Relaxed structures from a DFT study of Mo(N(CH3)2)4 adsorbed on Mo(110) precovered with 1.7 N(CH3)2 per nm²

They can include metastable forms and reference structures, such as a clean host or a free molecule. Learned potentials proposed many of the starting structures, and made any amorphous part.

A slab (C14H42Mo101N7), relaxed in rev-vdW-DF2 with the first 50 atoms held:
164
Lattice="13.6343 0 0 -4.5448 12.8545 0 0 0 25" pbc="T T F"
Mo 0 0 6
Mo 2.727 0 6
Mo 5.454 0 6
Mo 8.181 0 6
Mo 10.907 0 6
Mo -0.909 2.571 6
Mo 1.818 2.571 6
Mo 4.545 2.571 6
Mo 7.272 2.571 6
Mo 9.998 2.571 6
Mo -1.818 5.142 6
Mo 0.909 5.142 6
Mo 3.636 5.142 6
Mo 6.363 5.142 6
Mo 9.089 5.142 6
Mo -2.727 7.713 6
Mo 0 7.713 6
Mo 2.727 7.713 6
Mo 5.454 7.713 6
Mo 8.181 7.713 6
Mo -3.636 10.284 6
Mo -0.909 10.284 6
Mo 1.818 10.284 6
Mo 4.545 10.284 6
Mo 7.272 10.284 6
Mo 0.909 1.286 8.226
Mo 3.636 1.286 8.226
Mo 6.363 1.286 8.226
Mo 9.089 1.286 8.226
Mo 11.816 1.286 8.226
Mo 0 3.856 8.226
Mo 2.727 3.856 8.226
Mo 5.454 3.856 8.226
Mo 8.181 3.856 8.226
Mo 10.907 3.856 8.226
Mo -0.909 6.427 8.226
Mo 1.818 6.427 8.226
Mo 4.545 6.427 8.226
Mo 7.272 6.427 8.226
Mo 9.999 6.427 8.226
Mo -1.818 8.998 8.226
Mo 0.909 8.998 8.226
Mo 3.636 8.998 8.226
Mo 6.363 8.998 8.226
Mo 9.089 8.998 8.226
Mo -2.727 11.569 8.226
Mo 0 11.569 8.226
Mo 2.727 11.569 8.226
Mo 5.454 11.569 8.226
Mo 8.181 11.569 8.226
Mo 0.005 0.006 10.442
Mo 5.439 0.001 10.445
Mo 4.553 2.567 10.445
Mo 7.279 2.57 10.441
Mo 0.901 5.147 10.444
Mo 3.63 5.146 10.443
Mo -0.011 7.718 10.447
Mo 10.901 7.716 10.446
Mo 4.549 10.288 10.445
Mo 7.256 10.259 10.43
Mo 3.638 12.853 10.449
Mo 2.701 0.024 10.467
Mo 10.918 0.001 10.468
Mo 10.033 2.549 10.47
Mo -0.891 2.562 10.477
Mo 1.823 2.574 10.459
Mo 9.099 5.146 10.471
Mo 11.801 5.135 10.472
Mo 6.358 5.155 10.461
Mo 2.723 7.717 10.479
Mo 5.453 7.708 10.475
Mo 8.207 7.711 10.459
Mo -0.926 10.288 10.468
Mo 1.824 10.273 10.463
Mo 9.995 10.287 10.457
Mo 8.163 3.822 12.545
Mo 2.749 3.889 12.505
Mo -0.9 6.466 12.544
Mo 6.357 9.04 12.538
Mo 2.712 11.606 12.549
Mo 3.676 1.26 12.609
Mo 6.368 1.273 12.589
Mo 9.063 1.301 12.563
Mo 5.457 3.828 12.551
Mo -0.04 3.881 12.589
Mo 1.841 6.406 12.561
Mo -1.787 8.979 12.567
Mo 9.11 8.969 12.576
Mo -0.012 11.568 12.573
Mo 5.464 11.574 12.588
Mo 8.216 11.573 12.571
Mo 10.947 3.895 12.713
Mo 7.251 6.373 12.685
Mo 9.94 6.383 12.691
Mo 4.576 6.48 12.683
Mo 3.601 8.959 12.688
Mo 0.925 9.063 12.69
Mo 11.809 1.21 12.823
Mo 0.922 1.305 12.762
Mo -2.797 11.535 12.809
N 10.472 5.198 14.476
N 5.901 6.404 14.457
N 2.255 9.007 14.458
H 3.161 0.884 14.758
H -0.321 3.194 14.833
H 5.803 4.269 14.766
H -1.162 5.954 14.762
H 2.163 6.873 14.769
H 6.014 8.523 14.806
H 2.371 11.13 14.804
H 6.299 11.553 14.75
Mo 9.085 12.776 14.843
N 11.523 0.723 14.943
N 1.207 1.723 14.884
H 8.531 4.375 14.856
H 4.981 12.803 14.941
H 9.016 9.885 15.009
N -2.94 11.21 14.953
H 3.102 2.66 15.093
H 1.332 3.824 15.172
H -3.02 9.086 15.172
C 2.612 1.688 15.301
C 5.77 5.228 15.33
C 11.554 5.7 15.335
C 2.13 7.832 15.334
C 6.013 12.512 15.252
C 0.633 2.985 15.366
C 9.361 4.881 15.387
C 5.995 7.562 15.361
C 10.03 9.992 15.448
C 2.303 10.171 15.358
H -1.029 12.075 15.386
H 11.705 2.739 15.61
H 8.948 5.8 15.85
H -1.198 10.371 15.813
C -1.732 11.34 15.791
C 11.196 1.811 15.882
H 10.109 2.012 15.851
H 4.817 5.257 15.892
H 11.238 6.607 15.886
H 1.181 7.86 15.902
H 6.913 7.507 15.978
H 5.122 7.615 16.043
H 3.182 10.11 16.031
H 1.388 10.24 15.979
H 11.865 4.938 16.079
H 6.601 5.17 16.061
H 2.969 7.776 16.057
H 9.695 4.207 16.199
H 5.963 12.291 16.334
H 2.757 1.462 16.375
H 0.399 2.977 16.448
H 9.935 10.011 16.549
H 7.737 11.023 16.792
H -2.004 11.618 16.828
H 11.476 1.532 16.916
N 9.026 12.707 16.917
H 1.202 1.426 17.535
C 8.196 11.693 17.536
C 0.561 0.642 17.949
H 7.375 12.139 18.142
H 8.782 11.053 18.231
H 1.187 0.019 18.625
H -0.195 1.137 18.601

A slab (C14H42Mo101N7), relaxed in rev-vdW-DF2 with the first 50 atoms held:
164
Lattice="13.6343 0 0 -4.5448 12.8545 0 0 0 25" pbc="T T F"
Mo 0 0 6
Mo 2.727 0 6
Mo 5.454 0 6
Mo 8.181 0 6
Mo 10.907 0 6
Mo -0.909 2.571 6
Mo 1.818 2.571 6
Mo 4.545 2.571 6
Mo 7.272 2.571 6
Mo 9.998 2.571 6
Mo -1.818 5.142 6
Mo 0.909 5.142 6
Mo 3.636 5.142 6
Mo 6.363 5.142 6
Mo 9.089 5.142 6
Mo -2.727 7.713 6
Mo 0 7.713 6
Mo 2.727 7.713 6
Mo 5.454 7.713 6
Mo 8.181 7.713 6
Mo -3.636 10.284 6
Mo -0.909 10.284 6
Mo 1.818 10.284 6
Mo 4.545 10.284 6
Mo 7.272 10.284 6
Mo 0.909 1.286 8.226
Mo 3.636 1.286 8.226
Mo 6.363 1.286 8.226
Mo 9.089 1.286 8.226
Mo 11.816 1.286 8.226
Mo 0 3.856 8.226
Mo 2.727 3.856 8.226
Mo 5.454 3.856 8.226
Mo 8.181 3.856 8.226
Mo 10.907 3.856 8.226
Mo -0.909 6.427 8.226
Mo 1.818 6.427 8.226
Mo 4.545 6.427 8.226
Mo 7.272 6.427 8.226
Mo 9.999 6.427 8.226
Mo -1.818 8.998 8.226
Mo 0.909 8.998 8.226
Mo 3.636 8.998 8.226
Mo 6.363 8.998 8.226
Mo 9.089 8.998 8.226
Mo -2.727 11.569 8.226
Mo 0 11.569 8.226
Mo 2.727 11.569 8.226
Mo 5.454 11.569 8.226
Mo 8.181 11.569 8.226
Mo 0.002 0.002 10.447
Mo 10.904 0.004 10.441
Mo 7.269 2.564 10.447
Mo 10.002 2.563 10.443
Mo 12.71 2.574 10.447
Mo 0.922 5.139 10.442
Mo 6.365 5.144 10.444
Mo 3.631 5.152 10.436
Mo -0.004 7.716 10.45
Mo 2.719 7.72 10.446
Mo 10.901 7.718 10.45
Mo -0.902 10.277 10.448
Mo 5.425 0.016 10.472
Mo 1.85 2.555 10.474
Mo 4.524 2.588 10.468
Mo 9.105 5.132 10.47
Mo 11.806 5.148 10.466
Mo 5.433 7.738 10.474
Mo 8.177 7.722 10.475
Mo -3.632 10.279 10.452
Mo 1.826 10.274 10.47
Mo 4.571 10.265 10.457
Mo 7.25 10.296 10.48
Mo -1.799 12.839 10.467
Mo 3.656 12.831 10.457
Mo 6.367 1.291 12.55
Mo 1.815 6.401 12.546
Mo 4.521 6.411 12.53
Mo 2.733 11.572 12.547
Mo 8.189 11.601 12.535
Mo 0.89 1.281 12.556
Mo 9.102 1.303 12.565
Mo 11.798 1.335 12.569
Mo 0.01 3.848 12.567
Mo 8.17 3.829 12.554
Mo 5.445 3.852 12.555
Mo -0.883 6.435 12.559
Mo 7.28 6.395 12.572
Mo -1.812 8.988 12.577
Mo 0.862 9.033 12.588
Mo 9.145 8.967 12.595
Mo -2.729 11.572 12.557
Mo 2.686 3.84 12.684
Mo 10.956 3.894 12.704
Mo 9.974 6.376 12.699
Mo 0.038 11.598 12.691
Mo 3.627 8.958 12.774
Mo 5.493 11.573 12.78
Mo 3.618 1.294 12.905
Mo 6.353 9.008 12.859
N 3.198 2.818 14.527
N 10.501 5.136 14.475
N -0.534 12.642 14.525
H 5.244 3.501 14.735
H 7.666 6.652 14.749
H -2.57 11.898 14.703
H 8.549 4.318 14.848
H -1.175 6.005 14.771
H 9.05 8.546 14.765
N 6.924 8.633 14.931
H 5.892 0.646 15.035
H 1.262 2.052 15.008
N 3.232 8.876 14.963
H 1.118 9.081 15.035
Mo 5.105 9.843 15.044
N 5.38 11.919 14.973
H 8.915 0.926 15.123
H 8.366 10.2 15.09
H 5.903 6.772 15.161
H 4.048 6.915 15.187
H 2.029 10.611 15.178
H 7.5 11.873 15.233
H 3.311 12.352 15.207
C 4.287 3.428 15.306
C 11.605 5.58 15.341
C 6.881 7.226 15.335
C 8.245 9.137 15.315
C -1.639 12.056 15.299
H 11.294 0.608 15.447
C 9.465 4.631 15.389
H 2.291 7.023 15.378
C 5.044 0.126 15.513
C 2.094 2.603 15.48
C 2.038 9.556 15.474
C 4.29 12.738 15.52
C 3.246 7.544 15.597
C 6.615 12.379 15.64
H 4.008 4.439 15.655
H -1.348 11.081 15.735
H 1.686 3.568 15.842
H -1.612 4.737 15.925
H 9.837 3.756 15.956
H 11.26 6.367 16.041
H 0.886 12.076 16.023
H 9.158 5.41 16.117
H -1.959 12.728 16.119
H 4.545 2.819 16.195
H 4.628 0.783 16.299
H 2.445 2.03 16.361
H 7.169 7.064 16.393
H 8.492 8.965 16.382
H 1.944 9.463 16.573
H 4.339 12.797 16.624
H 3.374 7.63 16.694
H 6.561 12.203 16.732
N 5.246 9.707 17.087
H 3.46 10.851 17.255
H 7.019 8.627 17.506
C 4.203 10.344 17.88
C 6.185 9.111 18.015
H 3.668 9.604 18.513
H 4.632 11.1 18.572
H 5.689 8.351 18.656
H 6.606 9.875 18.703

A slab (C14H42Mo101N7), relaxed in rev-vdW-DF2 with the first 50 atoms held:
164
Lattice="13.6343 0 0 -4.5448 12.8545 0 0 0 25" pbc="T T F"
Mo 0 0 6
Mo 2.727 0 6
Mo 5.454 0 6
Mo 8.181 0 6
Mo 10.907 0 6
Mo -0.909 2.571 6
Mo 1.818 2.571 6
Mo 4.545 2.571 6
Mo 7.272 2.571 6
Mo 9.998 2.571 6
Mo -1.818 5.142 6
Mo 0.909 5.142 6
Mo 3.636 5.142 6
Mo 6.363 5.142 6
Mo 9.089 5.142 6
Mo -2.727 7.713 6
Mo 0 7.713 6
Mo 2.727 7.713 6
Mo 5.454 7.713 6
Mo 8.181 7.713 6
Mo -3.636 10.284 6
Mo -0.909 10.284 6
Mo 1.818 10.284 6
Mo 4.545 10.284 6
Mo 7.272 10.284 6
Mo 0.909 1.286 8.226
Mo 3.636 1.286 8.226
Mo 6.363 1.286 8.226
Mo 9.089 1.286 8.226
Mo 11.816 1.286 8.226
Mo 0 3.856 8.226
Mo 2.727 3.856 8.226
Mo 5.454 3.856 8.226
Mo 8.181 3.856 8.226
Mo 10.907 3.856 8.226
Mo -0.909 6.427 8.226
Mo 1.818 6.427 8.226
Mo 4.545 6.427 8.226
Mo 7.272 6.427 8.226
Mo 9.999 6.427 8.226
Mo -1.818 8.998 8.226
Mo 0.909 8.998 8.226
Mo 3.636 8.998 8.226
Mo 6.363 8.998 8.226
Mo 9.089 8.998 8.226
Mo -2.727 11.569 8.226
Mo 0 11.569 8.226
Mo 2.727 11.569 8.226
Mo 5.454 11.569 8.226
Mo 8.181 11.569 8.226
Mo 12.72 2.569 10.448
Mo 3.642 5.143 10.444
Mo 6.366 5.141 10.449
Mo 9.079 5.147 10.449
Mo 0.007 7.712 10.444
Mo -0.906 10.282 10.446
Mo 9.995 10.276 10.444
Mo 9.088 12.849 10.445
Mo -1.826 12.853 10.436
Mo 5.444 0.007 10.457
Mo 10.898 0.01 10.457
Mo 1.818 2.568 10.471
Mo 4.548 2.576 10.471
Mo 7.277 2.57 10.45
Mo 9.99 2.576 10.451
Mo 0.912 5.143 10.473
Mo 11.812 5.138 10.472
Mo -2.718 7.701 10.465
Mo 2.727 7.711 10.452
Mo 5.44 7.726 10.477
Mo 8.168 7.711 10.472
Mo 1.846 10.27 10.459
Mo 4.576 10.257 10.46
Mo 7.242 10.304 10.474
Mo 3.647 12.853 10.472
Mo 11.83 1.308 12.526
Mo 4.521 6.408 12.536
Mo -0.005 11.545 12.547
Mo 2.734 11.556 12.544
Mo 0.948 1.24 12.563
Mo 9.003 1.335 12.61
Mo 10.924 3.831 12.561
Mo 5.423 3.881 12.56
Mo 8.177 3.859 12.578
Mo 7.334 6.377 12.604
Mo 1.786 6.456 12.558
Mo -1.81 9.027 12.562
Mo 0.894 8.986 12.56
Mo 9.124 9.009 12.571
Mo -2.721 11.585 12.577
Mo 8.205 11.574 12.558
Mo 6.329 1.226 12.681
Mo 3.663 1.324 12.689
Mo 2.692 3.807 12.682
Mo 0.021 3.884 12.681
Mo -0.938 6.376 12.686
Mo 10.03 6.475 12.692
Mo 3.663 8.987 12.795
Mo 6.349 8.989 12.85
Mo 5.501 11.62 12.779
N 4.998 1.326 14.464
N 1.338 3.776 14.453
N 11.366 6.385 14.466
H 5.149 3.467 14.742
H 11.242 4.243 14.749
H 7.592 6.545 14.747
H 9.245 1.349 14.8
H 1.289 1.633 14.752
H 1.326 5.883 14.8
H 8.944 8.523 14.838
H 0.238 12.08 14.845
H -2.129 8.496 14.854
N 6.819 8.535 14.938
N 5.432 12.193 14.933
H 5.79 6.669 15.036
N 3.336 9.17 14.994
Mo 5.23 10.05 14.976
H 7.982 0.075 15.091
H 2.393 11.069 15.099
H 11.523 0.779 15.195
H 7.544 11.951 15.207
C 9.013 0.366 15.326
C 5.128 2.514 15.318
C 1.255 2.591 15.318
C 11.236 5.197 15.323
H 3.89 7.14 15.336
C 6.758 7.118 15.283
H 1.296 9.681 15.288
H 8.221 10.112 15.284
C 4.89 0.186 15.386
C 1.408 4.929 15.36
C -2.145 7.525 15.389
C 8.117 9.03 15.413
C 2.31 10.065 15.542
C 6.719 12.603 15.528
H 2.219 7.556 15.767
C 3.259 7.922 15.779
H 6.057 2.472 15.92
H 0.32 2.599 15.911
H 2.358 4.931 15.93
H 10.296 5.231 15.907
H 5.786 0.101 16.036
H 4.002 0.293 16.039
H 2.112 2.542 16.02
H 4.267 2.612 16.011
H -1.55 5.115 16.032
H -1.211 7.451 15.98
H 0.569 4.927 16.086
H 10.637 7.565 16.098
H 6.986 6.907 16.349
H 9.09 0.642 16.397
H 8.302 8.777 16.475
H 2.392 10.145 16.643
H 6.667 12.594 16.634
H 3.565 8.1 16.826
N 5.404 10.085 17.038
H 4.077 11.73 17.232
H 6.532 8.338 17.442
C 4.691 11.064 17.843
C 6.044 9.164 17.958
H 5.384 11.685 18.452
H 6.803 9.679 18.586
H 4.014 10.561 18.565
H 5.305 8.727 18.663

A slab (C14H42Mo101N7), relaxed in rev-vdW-DF2 with the first 50 atoms held:
164
Lattice="13.6343 0 0 -4.5448 12.8545 0 0 0 25" pbc="T T F"
Mo 0 0 6
Mo 2.727 0 6
Mo 5.454 0 6
Mo 8.181 0 6
Mo 10.907 0 6
Mo -0.909 2.571 6
Mo 1.818 2.571 6
Mo 4.545 2.571 6
Mo 7.272 2.571 6
Mo 9.998 2.571 6
Mo -1.818 5.142 6
Mo 0.909 5.142 6
Mo 3.636 5.142 6
Mo 6.363 5.142 6
Mo 9.089 5.142 6
Mo -2.727 7.713 6
Mo 0 7.713 6
Mo 2.727 7.713 6
Mo 5.454 7.713 6
Mo 8.181 7.713 6
Mo -3.636 10.284 6
Mo -0.909 10.284 6
Mo 1.818 10.284 6
Mo 4.545 10.284 6
Mo 7.272 10.284 6
Mo 0.909 1.286 8.226
Mo 3.636 1.286 8.226
Mo 6.363 1.286 8.226
Mo 9.089 1.286 8.226
Mo 11.816 1.286 8.226
Mo 0 3.856 8.226
Mo 2.727 3.856 8.226
Mo 5.454 3.856 8.226
Mo 8.181 3.856 8.226
Mo 10.907 3.856 8.226
Mo -0.909 6.427 8.226
Mo 1.818 6.427 8.226
Mo 4.545 6.427 8.226
Mo 7.272 6.427 8.226
Mo 9.999 6.427 8.226
Mo -1.818 8.998 8.226
Mo 0.909 8.998 8.226
Mo 3.636 8.998 8.226
Mo 6.363 8.998 8.226
Mo 9.089 8.998 8.226
Mo -2.727 11.569 8.226
Mo 0 11.569 8.226
Mo 2.727 11.569 8.226
Mo 5.454 11.569 8.226
Mo 8.181 11.569 8.226
Mo 1.814 2.576 10.443
Mo 4.551 2.569 10.444
Mo 7.271 2.582 10.445
Mo 0.903 5.146 10.445
Mo 3.635 5.14 10.447
Mo 11.808 5.151 10.446
Mo 10.901 7.717 10.447
Mo 7.288 10.301 10.436
Mo 0.913 12.848 10.442
Mo 6.364 12.848 10.444
Mo 3.639 12.852 10.447
Mo 0.004 0 10.475
Mo 2.713 0 10.458
Mo 10.014 2.568 10.465
Mo 12.722 2.573 10.476
Mo 6.338 5.156 10.457
Mo 9.08 5.158 10.469
Mo -0.001 7.731 10.47
Mo 2.734 7.707 10.471
Mo 5.449 7.708 10.456
Mo 8.168 7.721 10.466
Mo -3.628 10.261 10.458
Mo -0.912 10.275 10.471
Mo 1.85 10.262 10.469
Mo 4.554 10.267 10.474
Mo 9.053 1.286 12.548
Mo 2.707 3.829 12.52
Mo -0.936 6.409 12.545
Mo 0.028 11.599 12.543
Mo 8.135 11.555 12.546
Mo 3.667 1.299 12.553
Mo 6.381 1.29 12.588
Mo 0.034 3.844 12.563
Mo 5.48 3.83 12.591
Mo 8.172 3.87 12.569
Mo 1.788 6.449 12.578
Mo 10.033 6.404 12.569
Mo 9.119 8.988 12.579
Mo 2.706 11.589 12.57
Mo 5.46 11.556 12.583
Mo 0.879 1.254 12.681
Mo 11.854 1.327 12.688
Mo 10.855 3.809 12.688
Mo 4.513 6.378 12.68
Mo 0.886 8.949 12.715
Mo 6.359 8.95 12.662
Mo -1.796 9.072 12.679
Mo -2.681 11.62 12.683
Mo 7.287 6.46 12.796
Mo 3.655 9.043 12.806
N 1.456 0.072 14.451
N 11.334 2.565 14.458
N -0.518 8.949 14.474
H 3.476 0.82 14.716
H 5.481 10.932 14.741
H 9.372 1.727 14.781
H -0.334 3.38 14.793
H 5.725 4.577 14.833
N 4.306 6.157 14.842
H -0.574 6.808 14.753
H 2.375 7.04 14.814
Mo 5.632 7.892 14.835
H 8.564 12.243 14.844
N 7.626 6.608 14.936
H 8.615 8.513 14.876
N 3.937 9.448 14.944
H -0.369 11.047 14.868
H 9.709 7.074 15.041
H 3.792 11.584 15.025
C 2.552 0.576 15.291
C 10.255 2.099 15.343
C 12.384 3.082 15.348
H 4.074 4.106 15.336
H 2.412 5.307 15.276
C 8.722 7.508 15.33
C -0.654 7.759 15.326
C 4.509 10.767 15.265
H 7.384 4.505 15.351
C 4.835 4.905 15.401
C 2.943 6.274 15.378
C -0.616 10.101 15.386
C -4.14 12.501 15.385
H 2.082 8.593 15.598
H 7.532 10.543 15.58
H 8.967 5.172 15.725
C 7.883 5.396 15.745
H 2.244 1.487 15.838
H -1.64 10.201 15.799
H 12.025 3.964 15.913
H -1.625 7.754 15.857
C 2.815 9.34 15.9
H 2.283 10.306 15.945
H 10.609 1.274 15.993
H 9.878 2.918 15.987
H -3.813 11.621 15.974
H -1.671 12.672 16.032
H 0.142 0.457 16.095
H 12.711 2.313 16.077
H 0.152 7.713 16.089
H 0.087 9.995 16.234
H 4.747 10.853 16.343
H 8.752 7.655 16.43
N 6.467 8.93 16.356
H 5.136 5.005 16.464
H 2.929 6.558 16.451
C 7.304 10.083 16.549
H 7.585 5.544 16.803
H 3.18 9.107 16.921
H 8.265 9.813 17.041
H 6.824 10.845 17.201
H 5.517 7.378 17.442
C 6.153 8.268 17.607
H 7.068 7.926 18.137
H 5.603 8.939 18.3

A slab (C14H42Mo101N7, net moment 0.2 μB), relaxed in rev-vdW-DF2 with the first 50 atoms held:
164
Lattice="13.6343 0 0 -4.5448 12.8545 0 0 0 32.5" pbc="T T F"
Mo 0 0 6
Mo 2.727 0 6
Mo 5.454 0 6
Mo 8.181 0 6
Mo 10.907 0 6
Mo -0.909 2.571 6
Mo 1.818 2.571 6
Mo 4.545 2.571 6
Mo 7.272 2.571 6
Mo 9.998 2.571 6
Mo -1.818 5.142 6
Mo 0.909 5.142 6
Mo 3.636 5.142 6
Mo 6.363 5.142 6
Mo 9.089 5.142 6
Mo -2.727 7.713 6
Mo 0 7.713 6
Mo 2.727 7.713 6
Mo 5.454 7.713 6
Mo 8.181 7.713 6
Mo -3.636 10.284 6
Mo -0.909 10.284 6
Mo 1.818 10.284 6
Mo 4.545 10.284 6
Mo 7.272 10.284 6
Mo 0.909 1.286 8.227
Mo 3.636 1.286 8.227
Mo 6.363 1.286 8.227
Mo 9.089 1.286 8.227
Mo 11.816 1.286 8.227
Mo 0 3.856 8.227
Mo 2.727 3.856 8.227
Mo 5.454 3.856 8.227
Mo 8.181 3.856 8.227
Mo 10.907 3.856 8.227
Mo -0.909 6.427 8.227
Mo 1.818 6.427 8.227
Mo 4.545 6.427 8.227
Mo 7.272 6.427 8.227
Mo 9.999 6.427 8.227
Mo -1.818 8.998 8.227
Mo 0.909 8.998 8.227
Mo 3.636 8.998 8.227
Mo 6.363 8.998 8.227
Mo 9.089 8.998 8.227
Mo -2.727 11.569 8.227
Mo 0 11.569 8.227
Mo 2.727 11.569 8.227
Mo 5.454 11.569 8.227
Mo 8.181 11.569 8.227
Mo 2.728 -0.001 10.434
Mo 8.176 0.002 10.449
Mo 0.911 5.14 10.45
Mo 8.183 7.71 10.444
Mo 10.895 7.718 10.449
Mo 5.455 0.002 10.452
Mo 13.618 0.005 10.467
Mo -0.913 2.581 10.454
Mo 1.821 2.571 10.453
Mo 4.548 2.572 10.457
Mo 7.269 2.573 10.456
Mo 10.011 2.572 10.462
Mo 3.644 5.131 10.45
Mo 6.352 5.144 10.457
Mo 9.089 5.14 10.457
Mo 11.81 5.143 10.456
Mo -0.014 7.727 10.463
Mo 2.733 7.719 10.478
Mo 5.442 7.717 10.474
Mo -0.898 10.274 10.463
Mo 1.837 10.281 10.458
Mo 4.538 10.284 10.455
Mo 7.281 10.277 10.456
Mo 9.995 10.273 10.46
Mo 6.375 12.848 10.472
Mo 1.794 6.386 12.547
Mo 6.404 9.004 12.55
Mo 0.94 1.311 12.563
Mo 3.652 1.297 12.584
Mo 6.37 1.302 12.6
Mo 9.063 1.299 12.581
Mo -0.014 3.837 12.583
Mo 10.911 3.82 12.608
Mo 2.75 3.858 12.593
Mo 5.444 3.882 12.608
Mo 8.182 3.859 12.603
Mo -0.938 6.398 12.552
Mo 7.292 6.416 12.582
Mo 9.984 6.439 12.587
Mo 9.121 9.012 12.606
Mo 2.734 11.548 12.587
Mo -2.725 11.581 12.562
Mo 0.009 11.608 12.561
Mo 5.417 11.559 12.553
Mo 11.77 1.25 12.702
Mo 4.6 6.469 12.7
Mo 0.881 8.946 12.692
Mo 3.562 8.965 12.708
Mo -1.806 9.056 12.701
Mo 8.232 11.603 12.699
N 4.132 7.737 14.453
N -0.472 8.996 14.457
N 7.692 12.83 14.452
H 6.094 8.611 14.74
H 5.69 12.064 14.74
H 0.567 0.775 14.821
H -0.567 6.869 14.797
H 2.202 6.877 14.822
H -0.321 11.125 14.784
C 5.231 8.204 15.313
C -0.424 10.171 15.343
C 6.59 12.376 15.314
C 13.315 0.391 15.366
C 3.076 7.282 15.372
C -0.593 7.831 15.351
H 5.644 7.377 15.923
H -1.544 7.867 15.915
H -1.355 10.266 15.935
H 6.904 11.512 15.931
H 10.786 0.335 15.98
H 12.964 1.195 16.041
H 3.451 6.479 16.034
H 2.703 8.118 15.996
H 4.884 9.012 15.987
H 0.438 10.105 16.035
H 9.13 12.393 15.976
H 0.246 7.791 16.074
H -3.398 10.014 17.431
H 7.942 10.911 17.957
H 9.765 8.423 18.08
C 10.168 9.417 18.361
H 7.501 9.288 18.546
H -2.451 9.282 18.76
C 7.952 10.253 18.846
N 9.316 10.087 19.342
H -1.826 11.694 19.465
H 7.32 10.711 19.619
H 13.308 0.054 20.08
H -0.271 11.071 20.081
C -1.225 11.549 20.374
H -0.981 12.544 20.793
C 13.103 0.217 21.147
H 12.053 0.555 21.247
Mo 9.791 10.341 21.203
N -1.946 10.717 21.333
H 0.116 1.042 21.504
H 9.811 6.766 21.487
H -2.4 7.803 21.806
N 8.778 11.844 21.908
H 7.561 7.625 22.025
C 10.228 7.54 22.162
N 9.38 8.728 22.212
H -0.24 9.983 22.358
H 7.395 9.304 22.622
C -1.185 10.525 22.562
C 8.028 8.406 22.655
H -0.916 11.487 23.04
H 10.325 7.086 23.166
H -1.772 9.931 23.277
C 8.534 12.045 23.332
H 7.477 12.328 23.51
H 8.035 8.029 23.697
H -4.47 12.851 23.753
H 8.735 11.118 23.887
